Relaxed structures: Pnma Ni2Si(001) on Fd-3m MgCu2(100)

4 cells of Ni2Si(001) on 3 of MgCu2(100), with [100] along [011]; the film is strained by −0.1% and −0.5% in the plane and +0.5% along its normal. The learned potential PET-MAD placed the film on the substrate, for up to three pairs of terminations. DFT then relaxed up to 6 Å on each side of the interface, with the rest of the substrate held and the rest of the film rigid, and the same atoms of each slab alone.

The interface (42 Cu, 21 Mg, 64 Ni and 32 Si atoms), relaxed in r2SCAN+rVV10:
159
Lattice="4.9071 0 0 0 14.7214 0 0 0 38.4" pbc="T T F"
Mg 2.453 4.9 6.591
Mg 2.453 9.807 6.591
Mg 2.453 14.714 6.591
Cu 0.003 1.243 7.354
Cu 0.002 3.662 7.354
Cu 0.003 6.15 7.354
Cu 0.002 8.569 7.354
Cu 0.003 11.057 7.354
Cu 0.002 13.476 7.354
Mg 2.45 2.449 8.229
Mg 2.45 7.356 8.229
Mg 2.45 12.263 8.229
Cu 1.223 4.904 9.065
Cu 3.679 4.904 9.057
Cu 1.223 9.811 9.065
Cu 3.679 9.811 9.057
Cu 1.223 14.718 9.065
Cu 3.679 14.718 9.057
Mg 4.905 2.451 9.936
Mg 4.905 7.359 9.936
Mg 4.905 12.266 9.936
Cu 2.455 1.221 10.787
Cu 2.454 3.681 10.786
Cu 2.455 6.128 10.787
Cu 2.454 8.588 10.786
Cu 2.455 11.035 10.787
Cu 2.454 13.495 10.786
Mg 4.905 -0.001 11.652
Mg 4.905 4.906 11.652
Mg 4.905 9.813 11.652
Cu 1.227 2.454 12.494
Cu 3.68 2.454 12.494
Cu 1.227 7.361 12.494
Cu 3.68 7.361 12.494
Cu 1.227 12.268 12.494
Cu 3.68 12.268 12.494
Mg 2.434 -0.001 13.354
Mg 2.46 4.889 13.407
Mg 2.46 9.829 13.405
Cu 4.871 1.219 14.182
Cu 0.022 8.626 14.25
Cu 4.87 13.497 14.182
Cu 0.006 3.663 14.258
Cu 0.022 6.093 14.253
Cu 0.009 11.056 14.251
Mg 2.387 2.44 15.098
Mg 2.558 7.357 15.05
Mg 2.383 12.279 15.1
Cu 1.162 14.715 15.885
Cu 3.613 14.713 15.885
Cu 3.715 4.71 16.068
Cu 1.248 4.825 16.058
Cu 1.248 9.894 16.054
Cu 3.715 10.011 16.052
Mg 0.175 7.365 16.599
Mg 4.793 2.238 16.764
Mg 4.785 12.467 16.77
Cu 2.372 1.193 17.588
Cu 2.671 6.2 17.579
Cu 2.692 8.525 17.566
Cu 2.363 13.528 17.606
Cu 2.303 3.67 17.99
Cu 2.302 11.034 17.988
Ni 4.75 14.701 18.443
Ni 4.691 3.807 18.681
Ni 4.691 10.857 18.665
Ni 4.608 7.337 18.939
Si 1.036 5.528 19.193
Si 1.041 9.142 19.193
Si 0.917 1.883 19.282
Si 0.913 12.787 19.28
Ni 3.388 1.851 19.633
Ni 3.395 12.818 19.629
Ni 3.286 5.483 19.763
Ni 3.284 9.187 19.767
Ni 1.7 14.694 20.343
Ni 1.678 3.666 20.483
Ni 1.675 7.333 20.465
Ni 1.678 11.004 20.48
Si 3.975 14.695 20.781
Si 3.957 3.647 20.906
Si 3.962 11.022 20.901
Si 3.849 7.334 21.031
Ni 0.307 1.787 21.537
Ni 0.296 5.507 21.541
Ni 0.297 9.16 21.54
Ni 0.308 12.881 21.536
Ni 2.757 1.813 22.12
Ni 2.757 12.854 22.117
Ni 2.746 5.485 22.197
Ni 2.746 9.182 22.199
Si 1.514 14.693 22.71
Si 1.505 3.638 22.771
Si 1.501 7.333 22.77
Si 1.504 11.028 22.77
Ni 4.15 14.694 23.128
Ni 4.166 3.645 23.172
Ni 4.177 7.334 23.217
Ni 4.165 11.024 23.17
Ni 0.932 1.797 24.01
Ni 0.929 5.485 24.023
Ni 0.928 9.18 24.023
Ni 0.932 12.868 24.009
Si 3.559 1.814 24.382
Si 3.559 5.494 24.382
Si 3.559 9.174 24.382
Si 3.559 12.855 24.382
Ni 2.337 3.649 25.042
Ni 2.337 7.329 25.042
Ni 2.337 11.01 25.042
Ni 2.337 14.69 25.042
Ni 4.789 3.651 25.64
Ni 4.789 7.332 25.64
Ni 4.789 11.012 25.64
Ni 4.789 14.692 25.64
Si 1.103 1.815 26.301
Si 1.103 5.496 26.301
Si 1.103 9.176 26.301
Si 1.103 12.856 26.301
Ni 3.39 1.799 26.675
Ni 3.39 5.479 26.675
Ni 3.39 9.16 26.675
Ni 3.39 12.84 26.675
Ni 1.743 3.649 27.514
Ni 1.743 7.33 27.514
Ni 1.743 11.01 27.514
Ni 1.743 14.69 27.514
Si 4.033 3.644 27.903
Si 4.033 7.324 27.903
Si 4.033 11.004 27.903
Si 4.033 14.685 27.903
Ni 0.353 1.806 28.555
Ni 0.353 5.487 28.555
Ni 0.353 9.167 28.555
Ni 0.353 12.847 28.555
Ni 2.815 1.804 29.094
Ni 2.815 5.485 29.094
Ni 2.815 9.165 29.094
Ni 2.815 12.846 29.094
Si 1.566 3.646 29.796
Si 1.566 7.327 29.796
Si 1.566 11.007 29.796
Si 1.566 14.687 29.796
Ni 4.237 3.646 30.213
Ni 4.237 7.326 30.213
Ni 4.237 11.006 30.213
Ni 4.237 14.687 30.213
Ni 0.915 1.806 31.016
Ni 0.915 5.486 31.016
Ni 0.915 9.166 31.016
Ni 0.915 12.847 31.016
Si 3.511 1.807 31.391
Si 3.511 5.487 31.391
Si 3.511 9.167 31.391
Si 3.511 12.848 31.391
Ni 2.342 3.647 31.888
Ni 2.342 7.327 31.888
Ni 2.342 11.008 31.888
Ni 2.342 14.688 31.888

The strained slab of Pnma Ni2Si(001) alone (64 Ni and 32 Si atoms), relaxed in r2SCAN+rVV10:
96
Lattice="4.9071 0 0 0 14.7214 0 0 0 26.88" pbc="T T F"
Ni 4.688 3.649 6.896
Ni 4.688 7.33 6.896
Ni 4.688 11.01 6.896
Ni 4.688 14.691 6.896
Si 0.988 1.809 7.339
Si 0.987 5.489 7.339
Si 0.987 9.17 7.338
Si 0.987 12.85 7.339
Ni 3.268 1.809 7.76
Ni 3.268 5.489 7.76
Ni 3.268 9.169 7.76
Ni 3.268 12.85 7.76
Ni 1.686 3.649 8.555
Ni 1.686 7.329 8.555
Ni 1.686 11.01 8.555
Ni 1.686 14.69 8.555
Si 3.913 3.649 8.981
Si 3.913 7.329 8.981
Si 3.913 11.01 8.981
Si 3.913 14.69 8.981
Ni 0.276 1.809 9.651
Ni 0.276 5.489 9.651
Ni 0.276 9.169 9.651
Ni 0.276 12.85 9.651
Ni 2.718 1.809 10.232
Ni 2.718 5.489 10.232
Ni 2.718 9.169 10.232
Ni 2.718 12.85 10.232
Si 1.464 3.648 10.861
Si 1.464 7.329 10.861
Si 1.464 11.009 10.861
Si 1.464 14.69 10.861
Ni 4.11 3.649 11.258
Ni 4.11 7.33 11.258
Ni 4.11 11.01 11.258
Ni 4.11 14.69 11.258
Ni 0.872 1.808 12.109
Ni 0.872 5.488 12.109
Ni 0.872 9.168 12.109
Ni 0.872 12.849 12.109
Si 3.502 1.809 12.477
Si 3.502 5.489 12.477
Si 3.502 9.17 12.477
Si 3.502 12.85 12.477
Ni 2.28 3.644 13.137
Ni 2.28 7.325 13.137
Ni 2.28 11.005 13.137
Ni 2.28 14.685 13.137
Ni 4.731 3.647 13.735
Ni 4.731 7.327 13.735
Ni 4.731 11.008 13.735
Ni 4.731 14.688 13.735
Si 1.046 1.811 14.396
Si 1.046 5.491 14.396
Si 1.046 9.171 14.396
Si 1.046 12.852 14.396
Ni 3.332 1.794 14.771
Ni 3.332 5.475 14.771
Ni 3.332 9.155 14.771
Ni 3.332 12.835 14.771
Ni 1.686 3.645 15.609
Ni 1.686 7.325 15.609
Ni 1.686 11.005 15.609
Ni 1.686 14.686 15.609
Si 3.975 3.639 15.998
Si 3.975 7.32 15.998
Si 3.975 11 15.998
Si 3.975 14.68 15.998
Ni 0.296 1.802 16.65
Ni 0.296 5.482 16.65
Ni 0.296 9.162 16.65
Ni 0.296 12.843 16.65
Ni 2.758 1.8 17.189
Ni 2.758 5.481 17.189
Ni 2.758 9.161 17.189
Ni 2.758 12.841 17.189
Si 1.509 3.642 17.891
Si 1.509 7.322 17.891
Si 1.509 11.002 17.891
Si 1.509 14.683 17.891
Ni 4.18 3.641 18.309
Ni 4.18 7.322 18.309
Ni 4.18 11.002 18.309
Ni 4.18 14.682 18.309
Ni 0.858 1.801 19.111
Ni 0.858 5.482 19.111
Ni 0.858 9.162 19.111
Ni 0.858 12.842 19.111
Si 3.454 1.802 19.486
Si 3.454 5.483 19.486
Si 3.454 9.163 19.486
Si 3.454 12.843 19.486
Ni 2.285 3.643 19.983
Ni 2.285 7.323 19.983
Ni 2.285 11.003 19.983
Ni 2.285 14.684 19.983

The interface (42 Cu, 21 Mg, 64 Ni and 32 Si atoms), relaxed in r2SCAN+rVV10:
159
Lattice="4.9071 0 0 0 14.7214 0 0 0 38.4" pbc="T T F"
Cu 4.903 1.272 6.744
Cu 4.906 3.638 6.744
Cu 4.903 6.18 6.744
Cu 4.906 8.545 6.744
Cu 4.903 11.087 6.744
Cu 4.906 13.452 6.744
Mg 2.447 2.456 7.412
Mg 2.447 7.363 7.412
Mg 2.447 12.27 7.412
Cu 3.673 0 8.347
Cu 3.673 4.907 8.347
Cu 3.673 9.814 8.347
Cu 1.227 0 8.353
Cu 1.227 4.907 8.353
Cu 1.227 9.815 8.353
Mg 4.904 2.451 9.215
Mg 4.904 7.359 9.215
Mg 4.904 12.266 9.215
Cu 2.452 1.229 10.049
Cu 2.452 6.136 10.049
Cu 2.452 11.044 10.049
Cu 2.453 3.679 10.05
Cu 2.453 8.586 10.05
Cu 2.453 13.493 10.05
Mg 4.906 4.905 10.928
Mg 4.906 9.812 10.928
Mg 4.906 14.719 10.928
Cu 1.227 2.454 11.767
Cu 3.68 2.454 11.767
Cu 1.227 7.361 11.767
Cu 3.68 7.361 11.767
Cu 1.227 12.268 11.767
Cu 3.68 12.268 11.767
Mg 2.452 4.908 12.612
Mg 2.456 9.854 12.672
Mg 2.455 14.683 12.673
Cu 4.896 3.69 13.437
Cu 4.896 6.127 13.438
Cu 0.006 1.217 13.502
Cu 0.008 8.599 13.499
Cu 0.004 11.055 13.55
Cu 0.003 13.482 13.551
Mg 2.452 2.441 14.353
Mg 2.453 7.375 14.352
Mg 2.486 12.268 14.524
Cu 1.242 4.91 15.134
Cu 3.636 4.911 15.156
Cu 1.239 0.026 15.27
Cu 3.666 0.067 15.263
Cu 3.671 9.747 15.26
Cu 1.243 9.789 15.265
Mg 4.901 2.657 15.891
Mg 4.901 7.17 15.894
Mg 0.034 12.274 16.47
Cu 2.402 3.715 16.968
Cu 2.4 6.1 16.972
Cu 2.378 1.332 17.11
Cu 2.39 8.481 17.102
Cu 2.505 10.986 17.054
Cu 2.501 13.544 17.06
Mg 4.874 0.628 17.588
Mg 4.855 4.914 17.639
Mg 4.889 9.206 17.594
Ni 0.84 2.817 18.64
Ni 0.842 7.013 18.641
Ni 0.882 11.012 18.833
Ni 0.879 13.566 18.843
Si 3.445 2.891 18.954
Si 3.445 6.944 18.952
Si 3.541 10.666 19.194
Si 3.535 13.9 19.198
Ni 2.278 4.917 19.506
Ni 2.217 1.024 19.685
Ni 2.218 8.821 19.674
Ni 2.33 12.282 20.108
Ni 4.692 4.919 20.217
Ni 4.656 1.191 20.262
Ni 4.656 8.643 20.262
Ni 4.691 12.281 20.599
Si 1.029 3.083 20.873
Si 1.029 6.755 20.873
Si 1.026 10.406 21.054
Si 1.027 14.154 21.063
Ni 3.303 3.087 21.287
Ni 3.301 6.751 21.286
Ni 3.308 10.389 21.469
Ni 3.308 14.171 21.473
Ni 1.645 4.918 22.122
Ni 1.636 1.299 22.195
Ni 1.636 8.541 22.192
Ni 1.587 12.279 22.334
Si 3.896 4.92 22.544
Si 3.915 1.298 22.595
Si 3.914 8.542 22.594
Si 3.833 12.279 22.687
Ni 0.246 3.122 23.209
Ni 0.246 6.72 23.209
Ni 0.22 10.397 23.277
Ni 0.219 14.165 23.279
Ni 2.696 3.092 23.831
Ni 2.696 6.747 23.83
Ni 2.672 10.428 23.889
Ni 2.671 14.131 23.891
Si 1.463 1.234 24.515
Si 1.463 4.915 24.515
Si 1.463 8.595 24.515
Si 1.463 12.275 24.515
Ni 4.084 1.25 24.89
Ni 4.084 4.93 24.89
Ni 4.084 8.611 24.89
Ni 4.084 12.291 24.89
Ni 0.825 3.089 25.736
Ni 0.825 6.769 25.736
Ni 0.825 10.449 25.736
Ni 0.825 14.13 25.736
Si 3.447 3.105 26.111
Si 3.447 6.785 26.111
Si 3.447 10.465 26.111
Si 3.447 14.146 26.111
Ni 2.225 1.26 26.772
Ni 2.225 4.94 26.772
Ni 2.225 8.62 26.772
Ni 2.225 12.301 26.772
Ni 4.683 1.26 27.326
Ni 4.683 4.94 27.326
Ni 4.683 8.62 27.326
Ni 4.683 12.301 27.326
Si 0.969 3.101 28.053
Si 0.969 6.781 28.053
Si 0.969 10.461 28.053
Si 0.969 14.142 28.053
Ni 3.287 3.101 28.379
Ni 3.287 6.782 28.379
Ni 3.287 10.462 28.379
Ni 3.287 14.142 28.379
Ni 1.623 1.261 29.22
Ni 1.623 4.941 29.22
Ni 1.623 8.621 29.22
Ni 1.623 12.302 29.22
Si 3.973 1.262 29.558
Si 3.973 4.942 29.558
Si 3.973 8.622 29.558
Si 3.973 12.303 29.558
Ni 0.275 3.102 30.43
Ni 0.275 6.782 30.43
Ni 0.275 10.463 30.43
Ni 0.275 14.143 30.43
Ni 2.693 3.102 30.785
Ni 2.693 6.782 30.785
Ni 2.693 10.462 30.785
Ni 2.693 14.142 30.785
Si 1.487 1.262 31.525
Si 1.487 4.942 31.525
Si 1.487 8.622 31.525
Si 1.487 12.303 31.525
Ni 4.045 1.261 31.732
Ni 4.045 4.941 31.732
Ni 4.045 8.622 31.732
Ni 4.045 12.302 31.732

The strained slab of Pnma Ni2Si(001) alone (64 Ni and 32 Si atoms), relaxed in r2SCAN+rVV10:
96
Lattice="4.9071 0 0 0 14.7214 0 0 0 25.92" pbc="T T F"
Ni 0.807 3.081 6.52
Ni 0.807 6.761 6.52
Ni 0.807 10.442 6.52
Ni 0.807 14.122 6.52
Si 3.385 3.081 6.741
Si 3.385 6.761 6.741
Si 3.385 10.442 6.741
Si 3.385 14.122 6.741
Ni 2.176 1.241 7.451
Ni 2.177 4.921 7.451
Ni 2.177 8.602 7.451
Ni 2.176 12.282 7.451
Ni 4.595 1.241 7.829
Ni 4.595 4.921 7.83
Ni 4.595 8.601 7.83
Ni 4.595 12.282 7.83
Si 0.956 3.081 8.692
Si 0.956 6.761 8.692
Si 0.956 10.441 8.692
Si 0.956 14.122 8.692
Ni 3.291 3.081 9.053
Ni 3.291 6.761 9.053
Ni 3.291 10.442 9.053
Ni 3.291 14.122 9.053
Ni 1.632 1.24 9.873
Ni 1.632 4.921 9.873
Ni 1.632 8.601 9.873
Ni 1.632 12.281 9.873
Si 3.92 1.241 10.237
Si 3.919 4.921 10.237
Si 3.92 8.602 10.237
Si 3.92 12.282 10.237
Ni 0.227 3.082 10.909
Ni 0.227 6.762 10.909
Ni 0.227 10.443 10.909
Ni 0.227 14.123 10.909
Ni 2.682 3.08 11.518
Ni 2.682 6.76 11.518
Ni 2.682 10.441 11.518
Ni 2.682 14.121 11.518
Si 1.464 1.235 12.165
Si 1.464 4.915 12.165
Si 1.464 8.596 12.165
Si 1.464 12.276 12.165
Ni 4.086 1.251 12.54
Ni 4.086 4.931 12.54
Ni 4.086 8.611 12.54
Ni 4.086 12.292 12.54
Ni 0.826 3.09 13.386
Ni 0.826 6.77 13.386
Ni 0.826 10.45 13.386
Ni 0.826 14.13 13.386
Si 3.448 3.106 13.761
Si 3.448 6.786 13.761
Si 3.448 10.466 13.761
Si 3.448 14.147 13.761
Ni 2.226 1.261 14.422
Ni 2.226 4.941 14.422
Ni 2.226 8.621 14.422
Ni 2.226 12.302 14.422
Ni 4.684 1.26 14.976
Ni 4.684 4.941 14.976
Ni 4.684 8.621 14.976
Ni 4.684 12.301 14.976
Si 0.97 3.102 15.703
Si 0.97 6.782 15.703
Si 0.97 10.462 15.703
Si 0.97 14.143 15.703
Ni 3.289 3.102 16.029
Ni 3.289 6.782 16.029
Ni 3.289 10.463 16.029
Ni 3.289 14.143 16.029
Ni 1.624 1.262 16.869
Ni 1.624 4.942 16.869
Ni 1.624 8.622 16.869
Ni 1.624 12.303 16.869
Si 3.974 1.262 17.208
Si 3.974 4.943 17.208
Si 3.974 8.623 17.208
Si 3.974 12.304 17.208
Ni 0.277 3.103 18.08
Ni 0.277 6.783 18.08
Ni 0.277 10.463 18.08
Ni 0.277 14.144 18.08
Ni 2.694 3.102 18.435
Ni 2.694 6.783 18.435
Ni 2.694 10.463 18.435
Ni 2.694 14.143 18.435
Si 1.489 1.262 19.175
Si 1.489 4.943 19.175
Si 1.489 8.623 19.175
Si 1.489 12.303 19.175
Ni 4.046 1.262 19.382
Ni 4.046 4.942 19.382
Ni 4.046 8.623 19.382
Ni 4.046 12.303 19.382

The interface (42 Cu, 21 Mg, 64 Ni and 32 Si atoms), relaxed in r2SCAN+rVV10:
159
Lattice="4.9071 0 0 0 14.7214 0 0 0 38.4" pbc="T T F"
Mg 2.453 4.9 6.526
Mg 2.453 9.807 6.526
Mg 2.453 14.714 6.526
Cu 0.003 1.243 7.289
Cu 0.002 3.662 7.288
Cu 0.003 6.15 7.289
Cu 0.002 8.569 7.288
Cu 0.003 11.057 7.289
Cu 0.002 13.476 7.288
Mg 2.45 2.449 8.164
Mg 2.45 7.356 8.164
Mg 2.45 12.263 8.164
Cu 1.223 4.904 9
Cu 3.679 4.904 8.992
Cu 1.223 9.811 9
Cu 3.679 9.811 8.992
Cu 1.223 14.718 9
Cu 3.679 14.718 8.992
Mg 4.905 2.451 9.871
Mg 4.905 7.359 9.871
Mg 4.905 12.266 9.871
Cu 2.455 1.221 10.722
Cu 2.454 3.681 10.721
Cu 2.455 6.128 10.722
Cu 2.454 8.588 10.721
Cu 2.455 11.035 10.722
Cu 2.454 13.495 10.721
Mg 4.905 -0.001 11.586
Mg 4.905 4.906 11.586
Mg 4.905 9.813 11.586
Cu 1.227 2.454 12.429
Cu 3.68 2.454 12.429
Cu 1.227 7.361 12.429
Cu 3.68 7.361 12.429
Cu 1.227 12.268 12.429
Cu 3.68 12.268 12.429
Mg 2.447 4.907 13.273
Mg 2.449 9.825 13.328
Mg 2.449 14.709 13.328
Cu 0.002 3.671 14.129
Cu 0.002 6.143 14.129
Cu 0.005 1.222 14.167
Cu 0.005 8.592 14.167
Cu 0.005 11.037 14.185
Cu 0.005 13.497 14.185
Mg 2.439 2.428 15.029
Mg 2.439 7.385 15.029
Mg 2.477 12.267 15.068
Cu 3.654 4.905 15.746
Cu 1.205 4.907 15.805
Cu 1.194 0.011 15.94
Cu 3.666 0.046 15.886
Cu 1.195 9.802 15.939
Cu 3.666 9.768 15.887
Mg 4.881 2.426 16.773
Mg 4.881 7.388 16.774
Mg 0.055 12.265 17.359
Cu 2.462 3.708 17.454
Cu 2.465 6.104 17.452
Cu 2.494 11.098 17.481
Cu 2.495 13.434 17.48
Cu 2.412 1.272 17.701
Cu 2.411 8.538 17.701
Ni 0.861 10.099 18.9
Ni 0.862 14.43 18.9
Ni 0.965 2.895 19.094
Ni 0.966 6.908 19.093
Si 3.636 3.01 19.315
Si 3.637 6.794 19.316
Si 3.59 10.318 19.317
Si 3.591 14.208 19.318
Ni 2.303 12.264 19.79
Ni 2.368 4.902 19.92
Ni 2.368 1.233 20.163
Ni 2.367 8.571 20.162
Ni 4.758 12.262 20.329
Ni 4.806 4.902 20.436
Ni 4.771 1.229 20.612
Ni 4.77 8.575 20.611
Si 1.128 10.459 21.134
Si 1.129 14.066 21.134
Si 1.128 3.082 21.297
Si 1.127 6.722 21.297
Ni 3.43 3.092 21.615
Ni 3.429 6.712 21.615
Ni 3.411 10.46 21.599
Ni 3.411 14.065 21.599
Ni 1.747 12.262 22.385
Ni 1.718 1.193 22.481
Ni 1.78 4.902 22.453
Ni 1.718 8.61 22.48
Si 3.989 1.211 22.83
Si 4.069 4.902 22.809
Si 3.989 8.593 22.829
Si 4.037 12.263 22.796
Ni 0.339 3.06 23.498
Ni 0.339 6.746 23.498
Ni 0.343 10.445 23.456
Ni 0.343 14.081 23.456
Ni 2.796 3.057 24.085
Ni 2.796 6.746 24.085
Ni 2.797 10.428 24.081
Ni 2.797 14.097 24.081
Si 1.572 1.216 24.738
Si 1.572 4.897 24.738
Si 1.572 8.577 24.738
Si 1.572 12.257 24.738
Ni 4.193 1.232 25.113
Ni 4.193 4.912 25.113
Ni 4.193 8.592 25.113
Ni 4.193 12.273 25.113
Ni 0.934 3.071 25.959
Ni 0.934 6.751 25.959
Ni 0.934 10.431 25.959
Ni 0.934 14.112 25.959
Si 3.556 3.087 26.334
Si 3.556 6.767 26.334
Si 3.556 10.447 26.334
Si 3.556 14.128 26.334
Ni 2.334 1.242 26.994
Ni 2.334 4.922 26.994
Ni 2.334 8.602 26.994
Ni 2.334 12.283 26.994
Ni 4.792 1.242 27.549
Ni 4.792 4.922 27.549
Ni 4.792 8.602 27.549
Ni 4.792 12.283 27.549
Si 1.077 3.083 28.275
Si 1.077 6.763 28.275
Si 1.077 10.443 28.275
Si 1.077 14.124 28.275
Ni 3.396 3.083 28.601
Ni 3.396 6.764 28.601
Ni 3.396 10.444 28.601
Ni 3.396 14.124 28.601
Ni 1.732 1.243 29.442
Ni 1.732 4.923 29.442
Ni 1.732 8.604 29.442
Ni 1.732 12.284 29.442
Si 4.082 1.244 29.78
Si 4.082 4.924 29.78
Si 4.082 8.604 29.78
Si 4.082 12.285 29.78
Ni 0.384 3.084 30.653
Ni 0.384 6.764 30.653
Ni 0.384 10.445 30.653
Ni 0.384 14.125 30.653
Ni 2.802 3.083 31.008
Ni 2.802 6.764 31.008
Ni 2.802 10.444 31.008
Ni 2.802 14.125 31.008
Si 1.596 1.244 31.747
Si 1.596 4.924 31.747
Si 1.596 8.604 31.747
Si 1.596 12.285 31.747
Ni 4.154 1.243 31.954
Ni 4.154 4.923 31.954
Ni 4.154 8.604 31.954
Ni 4.154 12.284 31.954
